Relaxed structures: amorphous Sn78In17Si5 oxide

A learned potential made each cell by melting and quenching, and DFT then relaxed it at 0 K.

A cell of the glass, with its volume free (In6O67Si2Sn27), relaxed in r2SCAN+rVV10:
102
Lattice="10.9885 0 0 0 10.9885 0 0 0 10.9885" pbc="T T T"
O 3.43 2.394 0.405
In 9.139 3.29 0.666
O 2.601 9.212 0.901
O 4.232 5.353 1.035
O 10.324 8.267 1.002
Sn 6.835 0.524 1.084
O 7.393 8.2 1.209
O 5.091 10.446 1.153
O 8.267 5.081 1.393
In 2.997 7.195 1.427
In 2.65 4.033 1.525
Sn 10.26 6.134 1.602
O 1.31 2.296 1.783
Sn 6.331 5.241 1.753
O 8.135 1.914 1.852
O 1.353 5.853 2.138
O 10.438 4.119 2.206
Si 7.038 8.136 2.771
O 5.857 3.687 2.926
O 6.258 0.73 2.98
O 2.563 10.799 2.969
O 6.529 6.622 3.169
O 9.353 6.793 3.177
O 5.604 8.825 3.19
O 3.549 6.715 3.424
Sn 4.569 10.61 3.356
Sn 1.846 1.639 3.583
O 10.948 9.9 3.575
O 2.719 3.969 3.694
O 8.072 9.037 3.709
Sn 7.341 2.29 3.819
Si 10.198 3.74 3.79
O 10.874 2.277 4.056
O 3.872 1.63 4.181
O 8.642 3.733 4.185
Sn 1.836 5.846 4.175
O 1.022 7.658 4.155
Sn 10.01 8.294 4.246
Sn 1.708 9.625 4.54
Sn 4.589 3.85 4.609
O 3.64 9.16 4.599
O 0.039 4.879 4.662
Sn 4.864 7.499 4.84
O 8.362 0.928 4.938
O 1.274 0.579 5.206
O 5.662 10.767 5.265
O 6.032 2.641 5.357
O 4.939 5.586 5.419
Sn 7.525 10.07 5.456
Sn 10.329 0.922 5.825
O 6.591 8.134 5.792
O 9.555 9.941 5.805
O 9.735 7.424 6.058
Sn 4.66 1.271 6.22
O 2.085 5.815 6.225
O 3.541 3.107 6.283
O 1.363 8.948 6.45
O 10.348 2.722 6.65
In 10.577 5.604 6.619
O 3.296 0.011 6.801
O 4.299 7.878 6.969
Sn 2.386 7.587 7.484
In 10.4 8.964 7.482
O 7.502 9.78 7.504
O 0.151 0.081 7.6
Sn 2.636 4.057 7.756
O 9.025 4.896 7.824
Sn 6.21 8.159 7.819
O 5.641 1.397 7.946
O 8.586 1.194 8.076
O 0.67 4.391 8.123
O 0.439 7.051 8.142
Sn 2.035 0.093 8.295
Sn 9.529 2.891 8.44
O 6.079 6.225 8.377
O 2.223 2.193 8.712
O 2.842 6.005 8.773
Sn 7.055 0.274 8.87
O 4.339 4.015 8.923
O 2.293 9.054 9.021
O 8.034 7.573 9.288
O 5.773 9.53 9.285
Sn 7.911 5.554 9.377
O 10.259 9.171 9.548
O 3.632 0.225 9.633
In 4.54 2.099 9.684
Sn 0.788 5.722 9.678
O 8.132 3.581 9.797
Sn 4.633 5.792 9.835
O 10.499 2.503 10.233
O 1.085 0.13 10.303
O 6.388 1.494 10.428
O 9.957 5.706 10.585
Sn 4.152 9.574 10.552
Sn 1.467 2.076 10.711
O 1.619 4.217 10.697
O 6.375 5.365 10.733
O 4.404 7.584 10.735
Sn 0.925 9.103 10.731
O 8.021 10.538 10.733
Sn 8.743 8.675 10.794
O 1.451 7.131 10.879

A cell of the glass, with its volume free (In6O65SiSn27), relaxed in r2SCAN+rVV10:
99
Lattice="10.7713 0 0 0 10.7713 0 0 0 10.7713" pbc="T T T"
O 7.613 1.339 0.023
In 3.708 0.801 0.103
Sn 6.637 10.272 0.109
O 5.923 8.355 0.259
O 1.521 3.554 0.441
In 9.703 9.15 0.527
Sn 0.731 1.576 0.625
O 9.117 4.867 0.704
O 1.549 6.075 0.711
O 4.404 2.81 0.897
O 0.99 8.665 1.043
O 3.557 9.109 1.027
Sn 8.705 2.916 1.089
O 6.775 3.675 1.348
Sn 3.112 4.502 1.255
O 5.339 0.341 1.393
O 10.231 0.17 1.505
O 2.208 0.616 1.639
Sn 10.352 6.266 1.571
O 7.87 9.605 1.569
O 4.688 5.727 1.714
Sn 4.839 7.814 2.093
O 10.46 2.543 2.205
Sn 5.952 1.93 2.391
O 9.617 7.901 2.392
O 6.788 6.901 2.467
Sn 2.147 9.482 2.547
O 7.984 1.813 2.73
O 2.441 4.66 3.121
O 3.026 7.644 3.086
Sn 6.101 5.173 3.233
O 10.427 5.154 3.189
Sn 9.589 0.643 3.311
Sn 7.841 8.376 3.363
O 5.139 3.44 3.458
O 5.797 9.029 3.46
In 0.901 3.38 3.73
O 0.582 9.898 3.874
O 5.419 0.973 4.078
O 2.534 2.057 4.113
O 7.686 4.656 4.236
O 3.124 10.198 4.18
O 8.763 9.886 4.332
O 4.891 6.105 4.569
O 10.68 1.576 4.705
In 2.729 6.071 4.669
O 9.2 7.246 4.833
Sn 4.308 2.425 5.048
Sn 9.414 5.285 4.974
Sn 4.987 9.988 5.087
Sn 1.711 0.56 5.176
Sn 10.469 8.719 5.379
O 0.463 4.47 5.499
O 1.22 7.325 5.559
O 6.912 7.827 5.706
O 3.427 3.963 5.889
O 4.111 8.481 6.088
O 5.975 2.51 6.207
O 4.082 0.704 6.336
Sn 5.336 6.876 6.424
O 1.19 9.836 6.512
O 8.925 4.059 6.552
O 6.4 10.196 6.66
O 1.742 1.632 6.887
O 3.457 6.24 7.039
O 9.491 9.282 7
In 0.171 3.242 7.178
In 2.331 8.034 7.248
Sn 7.185 3.61 7.315
O 5.776 5.097 7.373
Sn 7.681 8.654 7.443
Sn 5.611 0.979 7.697
O 10.21 1.399 7.802
Sn 3.795 4.347 7.808
O 7.502 1.671 7.99
O 8.311 6.793 7.965
O 1.884 3.987 8.236
Sn 1.097 0.227 8.272
O 5.868 7.897 8.308
O 5.012 2.833 8.667
O 10.199 4.711 8.861
O 2.374 9.46 8.87
O 1.414 6.962 8.956
Sn 8.901 0.91 9.203
O 7.535 3.946 9.327
O 7.869 9.82 9.287
O 5.17 0.122 9.49
Sn 8.589 5.749 9.584
Sn 1.156 5.076 9.692
O 10.482 10.425 9.722
O 1.978 1.271 9.792
Si 5.523 7.337 9.799
O 3.945 7.181 9.901
O 3.821 4.704 9.97
O 6.399 5.995 10.177
Sn 5.708 3.986 10.334
O 9.929 2.328 10.357
Sn 2.277 8.106 10.395
O 9.715 7.15 10.575

A cell of the glass, with its volume free (In6O67Si2Sn27), relaxed in r2SCAN+rVV10:
102
Lattice="10.8972 0 0 0 10.8972 0 0 0 10.8972" pbc="T T T"
O 9.1 5.503 0.034
O 6.311 7.199 0.271
O 5.246 1.892 0.376
Sn 1.903 0.978 0.748
O 3.846 4.89 0.953
O 8.794 8.504 1.008
O 8.154 2.719 1.207
O 6.407 4.625 1.236
In 10.169 10.247 1.195
O 0.006 3.608 1.293
Sn 10.031 6.896 1.276
O 6.329 9.682 1.313
O 3.663 0.182 1.498
O 2.715 2.606 1.541
O 2.755 7.957 1.616
In 4.838 8.079 1.633
In 1.943 4.546 1.733
Si 5.071 4.929 2.056
O 8.525 0.244 2.214
O 0.591 0.779 2.221
O 0.781 6.18 2.159
O 10.841 8.579 2.287
Si 7.863 1.765 2.412
Sn 4.447 1.924 2.411
O 9.018 5.775 2.698
O 6.335 1.251 2.794
O 5.108 6.364 2.867
O 4.806 3.735 3.138
Sn 1.545 7.866 3.204
Sn 7.147 9.989 3.269
In 10.231 3.842 3.359
O 2.296 9.792 3.645
O 8.59 2.499 3.705
O 1.403 4.029 3.735
O 5.291 9.259 3.653
O 8.431 8.502 3.98
Sn 1.211 0.563 4.184
O 3.465 1.274 4.195
O 2.662 6.427 4.176
Sn 8.471 6.502 4.431
O 10.325 10.544 4.421
O 0.081 2.079 4.833
Sn 3.932 10.162 4.848
O 7.579 0.06 4.941
In 4.609 6.52 5.019
O 0.559 7.944 5.036
O 9.762 5.075 5.121
O 6.67 6.427 5.204
Sn 9.131 1.295 5.307
Sn 1.938 4.96 5.39
Sn 9.742 9.098 5.631
O 3.715 8.392 5.75
O 6.396 2.874 5.825
O 3.808 4.387 5.776
O 2.119 10.443 6.118
O 4.941 0.404 6.205
Sn 4.495 2.514 6.204
O 8.859 7.415 6.328
Sn 1.86 8.317 6.634
O 0.825 3.97 6.711
O 9.035 2.735 6.821
O 9.308 10.758 6.782
O 2.31 6.362 6.952
O 2.744 1.988 7.085
Sn 9.822 4.615 7.13
O 6.636 8.958 7.088
O 5.058 6.552 7.192
Sn 7.004 7.009 7.187
O 7.817 5.092 7.384
O 0.016 8.835 7.382
Sn 7.139 3.14 7.694
Sn 6.125 10.699 7.734
Sn 2.473 0.202 8.078
O 0.548 1.008 8.102
O 10.649 6.097 8.074
O 7.558 1.151 8.203
O 5.219 2.709 8.167
Sn 1.389 2.924 8.356
Sn 3.697 5.92 8.472
O 2.35 9.119 8.505
Sn 9.532 0.483 8.663
O 4.387 0.147 8.811
Sn 10.005 7.742 8.813
O 10.511 3.557 9.032
O 2.826 4.173 8.975
O 7.914 7.229 9.093
O 5.377 5.12 9.425
O 9.186 9.533 9.462
O 7.764 3.66 9.616
O 6.591 10.271 9.712
O 2.405 1.66 9.803
O 2.747 6.684 9.942
In 4.409 3.327 10.075
O 9.839 1.205 10.509
Sn 7.089 5.445 10.474
O 0.199 7.637 10.501
Sn 7.423 8.726 10.546
Sn 2.2 8.434 10.558
O 4.173 9.016 10.666
Sn 9.489 3.311 10.771
Sn 4.993 10.823 10.821
O 1.153 10.172 10.88

A cell of the glass, with its volume free (In6O67Si2Sn27), relaxed in r2SCAN+rVV10:
102
Lattice="10.9661 0 0 0 10.9661 0 0 0 10.9661" pbc="T T T"
Sn 2.66 7.485 0.038
O 6.999 3.08 0.072
O 6.267 0.686 0.295
O 9.504 4.56 0.447
In 5.225 9.292 0.716
O 10.231 1.14 0.8
Sn 4.213 1.233 0.808
Sn 1.006 2.265 0.769
O 10.201 7.074 0.818
O 2.089 9.33 0.788
Sn 7.51 4.802 0.919
O 5.458 4.994 1.139
O 3.26 3.124 1.322
O 4.347 7.492 1.331
Sn 8.482 7.991 1.393
O 1.697 6.547 1.533
Sn 7.283 1.785 1.751
O 6.867 9.104 1.838
In 10.618 5.475 2.106
O 4.127 10.623 2.063
O 0.795 3.692 2.249
O 7.409 6.376 2.164
O 1.427 0.983 2.352
O 8.011 3.507 2.458
O 5.491 1.839 2.607
O 8.356 0.383 2.691
Sn 5.361 6.326 2.744
Sn 2.327 10.09 2.819
Sn 10.365 0.519 2.875
Si 2.146 6.81 3.084
Sn 2.548 3.727 3.232
O 3.305 5.627 3.306
O 8.91 8.43 3.286
O 0.339 9.737 3.269
O 2.708 8.218 3.577
O 9.435 5.311 3.791
O 0.749 6.463 3.833
In 7.163 9.554 3.83
O 5.872 4.811 3.903
O 5.676 7.809 4.083
O 3.421 2.345 4.273
O 10.754 1.646 4.427
Sn 7.777 4.371 4.462
Sn 5.386 1.898 4.725
In 10.352 8.435 4.73
O 2.856 10.587 4.734
O 7.174 2.586 5.025
O 6.323 0.093 5.073
O 1.674 4.069 5.107
O 9.405 10.314 5.295
In 10.813 5.08 5.372
O 7.469 8.852 5.891
O 9.267 3.887 5.986
O 7.442 5.76 5.98
Sn 6.111 7.371 5.997
Sn 10.867 0.539 6.075
O 10.494 6.97 6.21
Sn 2.786 9.307 6.2
Sn 2.682 2.758 6.318
O 0.687 9.452 6.454
O 4.568 2.298 6.552
Sn 7.724 10.765 6.602
O 4.963 5.809 6.687
O 4.745 8.822 6.7
O 1.542 1.27 6.82
O 2.327 7.394 6.938
O 9.17 1.229 6.962
Sn 9.013 3.058 7.783
Sn 6.686 5.144 7.815
Sn 0.504 7.723 7.789
O 6.93 3.086 7.879
O 2.453 4.12 7.927
O 6.161 0.291 8.038
O 10.965 3.208 8.034
O 6.749 7.224 8.014
O 2.988 10.259 8.009
In 3.659 6.222 8.207
O 8.628 10.007 8.3
Sn 4.863 9.66 8.573
O 8.569 4.863 8.733
Si 1.062 4.116 8.818
O 0.495 5.689 8.845
O 9.735 7.585 8.801
O 0.309 0.032 9.15
O 5.291 5.048 9.238
Sn 7.919 8.338 9.183
Sn 6.468 1.819 9.432
O 8.54 1.698 9.47
O 3.976 7.947 9.457
O 1.334 8.331 9.544
O 6.306 9.198 9.874
Sn 2.024 10.309 9.866
Sn 9.527 0.061 9.964
Sn 9.756 5.975 10.001
O 4.58 2.404 10.068
O 2.881 5.626 10.184
O 4.113 10.516 10.303
O 1.112 3.658 10.359
O 7.867 6.776 10.608
Sn 4.234 4.279 10.74
O 2.324 1.126 10.805
O 8.893 9.381 10.866

A cell of the glass, with its volume free (In6O67Si2Sn27), relaxed in r2SCAN+rVV10:
102
Lattice="10.9669 0 0 0 10.9669 0 0 0 10.9669" pbc="T T T"
O 10.504 4.688 0.245
In 1.528 4.993 0.154
Sn 4.614 6.431 0.232
O 8.166 1.287 0.314
O 5.437 2.514 0.301
Sn 9.321 3.033 0.446
O 6.638 9.614 0.376
O 3.806 10.89 0.837
O 6.487 6.836 1.006
O 4.058 8.254 1.127
O 0.048 7.523 1.213
Sn 2.055 8.088 1.318
Sn 3.493 1.893 1.396
O 8.193 4.47 1.366
O 4.476 4.85 1.362
Sn 8.169 10.519 1.433
O 2.146 3.537 1.515
Sn 9.603 5.985 1.485
In 6.281 3.766 1.868
Sn 5.034 9.713 2.046
O 10.198 2.414 2.1
O 8.293 8.704 2.511
O 6.515 10.956 2.539
O 1.933 1.298 2.734
O 2.25 6.647 2.725
O 4.689 2.561 2.828
O 9.359 0.065 3.008
O 7.338 2.359 3.009
O 10.878 4.946 3.04
O 1.804 9.205 2.96
Sn 0.936 3.109 3.137
Sn 6.864 7.079 3.148
In 3.687 5.19 3.234
O 8.725 6.383 3.211
O 5.928 5.212 3.537
O 5.479 8.371 3.484
O 4.185 10.947 3.523
Sn 9.697 9.199 3.837
Sn 5.824 1.233 4.002
Sn 9.078 2.07 3.954
Sn 2.219 10.835 4.142
O 2.555 3.785 4.281
O 10.81 7.484 4.27
Sn 1.907 7.682 4.537
O 10.892 2.351 4.666
O 8.632 4.112 4.76
Sn 9.99 5.608 4.779
O 0.272 10.07 4.8
O 3.29 6.319 5.042
O 7.92 1.103 5.28
O 5.726 2.77 5.322
O 7.26 6.597 5.273
O 2.954 9.255 5.281
Sn 6.682 4.57 5.395
O 8.889 9.006 5.773
O 5.584 0.245 5.935
O 2.115 0.787 5.918
O 0.766 5.241 5.921
Sn 2.851 4.617 6.109
O 4.995 5.019 6.492
O 1.066 7.969 6.614
Sn 10.689 9.423 6.651
In 4.377 9.735 6.699
Sn 6.738 1.686 6.82
O 9.464 6.409 6.838
Sn 7.622 7.726 6.91
O 5.508 7.985 6.897
O 10.523 0.417 7.042
Si 1.106 1.066 7.124
O 7.437 3.607 7.069
O 3.201 3.002 7.172
O 0.667 2.594 7.393
Sn 0.591 6.282 7.647
O 2.727 5.948 7.711
Sn 4.841 6.358 7.964
In 8.46 4.822 8.342
O 7.023 6.282 8.321
O 1.571 0.373 8.526
O 7.767 0.928 8.469
O 5.422 2.066 8.468
O 10.486 4.562 8.459
O 7.799 8.865 8.554
O 10.418 9.325 8.602
O 4.194 10.045 8.703
Si 0.363 3.228 8.819
Sn 3.772 3.166 9.016
In 9.638 0.265 9.119
O 1.754 3.821 9.438
O 4.612 4.934 9.516
O 0.466 6.814 9.503
O 5.168 7.533 9.641
O 10.497 2.194 9.809
Sn 6.756 1.91 9.943
O 7.997 3.497 9.888
Sn 2.861 10.693 9.923
Sn 7.097 7.993 10.212
O 3.047 1.778 10.326
Sn 10.562 8.373 10.354
O 8.884 7.16 10.75
O 1.511 9.383 10.774
O 2.634 6.618 10.928
O 9.564 10.059 10.948

A cell of the glass, with its volume free (In6O65SiSn27), relaxed in r2SCAN+rVV10:
99
Lattice="10.8511 0 0 0 10.8511 0 0 0 10.8511" pbc="T T T"
O 0.133 10.373 0.012
O 6.324 4.49 0.194
Sn 9.015 0.273 0.29
O 0.276 4.777 0.377
Sn 1.029 8.64 0.595
O 7.353 1.452 0.676
In 6.84 8.484 0.748
O 4.829 1.741 1.022
Sn 2.237 5.094 1.033
O 5.388 9.967 1.317
O 9.994 1.55 1.426
O 1.9 3.092 1.4
O 5.785 6.781 1.43
Sn 7.537 5.435 1.523
O 1.939 7.041 1.576
O 2.647 9.614 1.561
Sn 10.706 3.303 1.833
O 8.206 7.31 1.905
O 8.006 10.16 1.944
O 10.562 8.292 2.037
Sn 6.295 0.66 2.243
O 9.005 4.317 2.362
O 3.747 4.872 2.377
In 3.657 2.638 2.501
O 0.815 5.031 2.894
Sn 5.002 6.246 3.1
Sn 8.844 8.704 3.169
Si 2.876 9.562 3.202
O 6.641 5.023 3.33
Sn 0.806 7.035 3.289
O 5.566 2.237 3.392
O 3.873 8.286 3.638
O 3.17 0.183 3.763
O 0.026 2.711 3.835
O 1.467 8.948 3.876
O 9.66 10.246 4.206
O 6.276 10.684 4.167
O 8.086 2.148 4.288
O 2.827 2.999 4.328
In 8.381 4.245 4.404
O 7.344 8.13 4.358
O 10.091 7.547 4.514
Sn 1.308 4.251 4.744
Sn 9.82 1.321 4.837
O 2.014 6.282 4.791
O 4.772 6.227 5.033
Sn 6.145 1.604 5.185
O 10.257 4.896 5.38
In 2.498 1.28 5.539
O 0.579 0.41 5.64
Sn 3.398 7.615 5.591
Sn 0.187 9.276 5.615
Sn 6.92 9.378 5.78
O 7.748 5.612 5.944
O 4.48 1.237 6.296
O 1.318 3.069 6.334
O 5.047 8.622 6.262
O 7.311 0.419 6.424
In 5.73 4.96 6.371
O 2.179 9.076 6.389
O 6.657 3.064 6.49
Sn 9.489 6.465 6.455
O 9.142 9.035 6.464
O 9.456 2.144 6.765
O 3.762 4.442 6.767
O 0.403 7.359 6.814
O 2.236 1.026 7.71
Sn 0.037 3.237 7.778
O 3.308 7.105 7.772
O 7.02 8.927 7.818
Sn 7.755 1.724 7.894
O 9.521 4.703 8.116
O 5.793 6.127 8.181
Sn 1.6 8.17 8.219
O 0.224 9.737 8.232
Sn 4.139 1.174 8.313
Sn 5.198 8.166 8.253
O 9.016 7.086 8.384
O 1.196 4.82 8.544
Sn 8.95 9.183 8.497
Sn 3.26 4.816 8.583
O 4.317 9.996 8.611
O 8.828 0.394 9.019
O 6.048 1.137 9.002
In 7.39 5.258 9.111
O 4.31 3.095 9.187
O 7.593 3.197 9.206
Sn 1.156 0.443 9.33
O 0.152 2.137 9.401
Sn 10.37 5.73 9.654
O 0.502 7.413 9.851
O 2.335 9.013 9.922
O 2.998 0.75 10.2
O 5.229 8.26 10.23
O 3.271 5.66 10.321
Sn 5.984 2.621 10.457
O 8.489 9.173 10.454
O 8.611 5.799 10.648
Sn 4.005 9.904 10.704
